Relaxed structures from a DFT study of NF3 adsorbed on Si(100)-(2×1), with one H on each dimer atom

They can include metastable forms and reference structures, such as a clean host or a free molecule. Learned potentials proposed many of the starting structures, and made any amorphous part.

A slab (F3H24NSi56), relaxed in r2SCAN+rVV10 with the first 32 atoms held:
84
Lattice="10.8715 0 0 0 10.8715 0 0 0 27" pbc="T T F"
H 0.806 0.806 5.006
H 6.239 0.804 5
H 1.912 1.912 5.006
H 7.35 1.914 5
H 3.524 3.524 5.006
H 8.957 3.522 5
H 4.63 4.63 5.006
H 10.068 4.632 5
H 0.804 6.239 5
H 6.242 6.242 5.006
H 7.348 7.348 5.006
H 1.914 7.35 5
H 3.522 8.957 5
H 8.959 8.959 5.006
H 4.632 10.068 5
H 10.066 10.066 5.006
Si 0 0 5.928
Si 5.436 0 5.928
Si 2.718 2.718 5.928
Si 8.154 2.718 5.928
Si 0 5.436 5.928
Si 5.436 5.436 5.928
Si 2.718 8.154 5.928
Si 8.154 8.154 5.928
Si 4.077 1.359 7.287
Si 9.513 1.359 7.287
Si 1.359 4.077 7.287
Si 6.795 4.077 7.287
Si 4.077 6.795 7.287
Si 9.513 6.795 7.287
Si 1.359 9.513 7.287
Si 6.795 9.513 7.287
Si 8.131 0.024 8.643
Si 5.459 2.695 8.644
Si 10.848 2.741 8.643
Si 8.177 5.412 8.644
Si 2.696 5.459 8.644
Si 0.024 8.13 8.644
Si 5.413 8.176 8.644
Si 2.741 10.848 8.644
Si 1.358 1.359 9.916
Si 4.078 4.077 9.918
Si 6.795 6.794 9.919
Si 9.513 9.514 9.916
Si 6.795 1.36 10.085
Si 9.512 4.077 10.085
Si 1.36 6.795 10.085
Si 4.077 9.511 10.085
Si 0.001 0 11.233
Si 2.716 2.719 11.23
Si 5.438 5.434 11.237
Si 8.154 8.156 11.231
Si 5.436 0 11.484
Si 8.154 2.719 11.489
Si 0.001 5.436 11.485
Si 2.719 8.153 11.487
Si 9.591 1.282 12.726
Si 3.998 1.435 12.72
Si 1.436 3.999 12.725
Si 6.719 4.153 12.735
Si 4.156 6.717 12.729
Si 9.437 6.875 12.72
Si 6.872 9.436 12.725
Si 1.283 9.59 12.726
Si 2.212 0.508 13.944
Si 0.508 2.21 13.945
Si 4.924 3.221 13.944
Si 3.224 4.927 13.946
Si 7.652 5.948 13.944
Si 5.945 7.648 13.946
Si 10.364 8.661 13.944
Si 8.661 10.364 13.945
H 2.593 0.131 15.338
H 0.131 2.589 15.339
H 5.292 2.821 15.334
H 2.841 5.307 15.338
H 8.051 5.58 15.334
H 5.566 8.032 15.338
H 10.741 8.28 15.338
H 8.283 10.742 15.339
N 5.658 5.202 16.982
F 6.592 4.272 17.394
F 4.54 4.809 17.691
F 6.054 6.324 17.681

A slab (F3H24NSi56), relaxed in r2SCAN+rVV10 with the first 32 atoms held:
84
Lattice="10.8715 0 0 0 10.8715 0 0 0 27" pbc="T T F"
H 0.806 0.806 5.006
H 6.239 0.804 5
H 1.912 1.912 5.006
H 7.35 1.914 5
H 3.524 3.524 5.006
H 8.957 3.522 5
H 4.63 4.63 5.006
H 10.068 4.632 5
H 0.804 6.239 5
H 6.242 6.242 5.006
H 7.348 7.348 5.006
H 1.914 7.35 5
H 3.522 8.957 5
H 8.959 8.959 5.006
H 4.632 10.068 5
H 10.066 10.066 5.006
Si 0 0 5.928
Si 5.436 0 5.928
Si 2.718 2.718 5.928
Si 8.154 2.718 5.928
Si 0 5.436 5.928
Si 5.436 5.436 5.928
Si 2.718 8.154 5.928
Si 8.154 8.154 5.928
Si 4.077 1.359 7.287
Si 9.513 1.359 7.287
Si 1.359 4.077 7.287
Si 6.795 4.077 7.287
Si 4.077 6.795 7.287
Si 9.513 6.795 7.287
Si 1.359 9.513 7.287
Si 6.795 9.513 7.287
Si 8.13 0.024 8.644
Si 5.459 2.695 8.644
Si 10.849 2.741 8.644
Si 8.178 5.412 8.643
Si 2.695 5.459 8.644
Si 0.024 8.13 8.643
Si 5.413 8.178 8.643
Si 2.741 10.849 8.644
Si 1.36 1.36 9.918
Si 4.076 4.077 9.918
Si 6.796 6.795 9.916
Si 9.513 9.512 9.916
Si 6.794 1.359 10.085
Si 9.514 4.077 10.085
Si 1.359 6.794 10.085
Si 4.077 9.514 10.084
Si 0.001 -0.001 11.231
Si 2.717 2.72 11.236
Si 5.438 5.436 11.229
Si 8.154 8.154 11.232
Si 5.436 0.001 11.487
Si 8.154 2.718 11.485
Si 0.001 5.435 11.488
Si 2.718 8.154 11.484
Si 9.59 1.281 12.722
Si 3.999 1.437 12.727
Si 1.436 4.001 12.732
Si 6.718 4.154 12.724
Si 4.156 6.718 12.72
Si 9.435 6.872 12.725
Si 6.872 9.436 12.725
Si 1.282 9.589 12.724
Si 2.21 0.506 13.945
Si 0.506 2.207 13.944
Si 4.93 3.227 13.945
Si 3.23 4.933 13.943
Si 7.646 5.943 13.944
Si 5.943 7.646 13.943
Si 10.365 8.661 13.944
Si 8.662 10.364 13.944
H 2.588 0.124 15.337
H 0.115 2.576 15.337
H 5.316 2.845 15.335
H 2.857 5.333 15.332
H 8.024 5.564 15.337
H 5.563 8.023 15.337
H 10.743 8.283 15.338
H 8.284 10.744 15.337
N 2.613 2.954 16.991
F 1.604 3.767 17.466
F 3.718 3.476 17.634
F 2.395 1.792 17.706

A slab (F3H24NSi56), relaxed in r2SCAN+rVV10 with the first 32 atoms held:
84
Lattice="10.8715 0 0 0 10.8715 0 0 0 27" pbc="T T F"
H 0.806 0.806 5.006
H 6.239 0.804 5
H 1.912 1.912 5.006
H 7.35 1.914 5
H 3.524 3.524 5.006
H 8.957 3.522 5
H 4.63 4.63 5.006
H 10.068 4.632 5
H 0.804 6.239 5
H 6.242 6.242 5.006
H 7.348 7.348 5.006
H 1.914 7.35 5
H 3.522 8.957 5
H 8.959 8.959 5.006
H 4.632 10.068 5
H 10.066 10.066 5.006
Si 0 0 5.928
Si 5.436 0 5.928
Si 2.718 2.718 5.928
Si 8.154 2.718 5.928
Si 0 5.436 5.928
Si 5.436 5.436 5.928
Si 2.718 8.154 5.928
Si 8.154 8.154 5.928
Si 4.077 1.359 7.287
Si 9.513 1.359 7.287
Si 1.359 4.077 7.287
Si 6.795 4.077 7.287
Si 4.077 6.795 7.287
Si 9.513 6.795 7.287
Si 1.359 9.513 7.287
Si 6.795 9.513 7.287
Si 8.14 0.008 8.636
Si 5.444 2.731 8.634
Si 10.846 2.74 8.641
Si 8.17 5.415 8.646
Si 5.41 8.174 8.646
Si 2.747 10.835 8.64
Si 2.703 5.46 8.652
Si 0.027 8.127 8.654
Si 1.356 1.341 9.896
Si 6.788 6.797 9.93
Si 9.5 9.487 9.94
Si 6.798 1.389 10.008
Si 4.081 4.102 9.963
Si 9.508 4.081 10.078
Si 1.381 6.796 10.098
Si 4.085 9.507 10.092
Si 2.696 2.704 11.216
Si 0.014 10.845 11.225
Si 5.486 5.444 11.306
Si 8.112 8.145 11.275
Si 5.443 0.078 11.397
Si 8.161 2.676 11.448
Si 10.864 5.442 11.475
Si 2.75 8.139 11.53
Si 6.904 9.616 12.645
Si 9.6 1.258 12.7
Si 3.979 1.416 12.692
Si 1.352 3.924 12.692
Si 6.726 4.054 12.728
Si 9.433 6.867 12.739
Si 1.278 9.563 12.737
Si 4.056 6.568 12.799
H 5.99 8.867 13.524
Si 2.211 0.48 13.939
Si 0.484 2.159 13.936
Si 4.892 3.17 13.946
Si 3.102 4.782 13.934
Si 8.676 10.396 13.948
Si 7.966 5.554 14.027
Si 10.349 8.664 13.966
N 4.979 7.166 14.186
F 4.04 7.904 15.036
H 8.714 4.836 15.104
Si 6.32 6.738 15.19
H 2.608 0.12 15.33
H 0.105 2.562 15.322
H 5.271 2.773 15.331
H 2.753 5.221 15.314
H 8.276 10.801 15.324
H 10.726 8.288 15.359
F 6.86 8.063 15.879
F 5.801 5.85 16.401
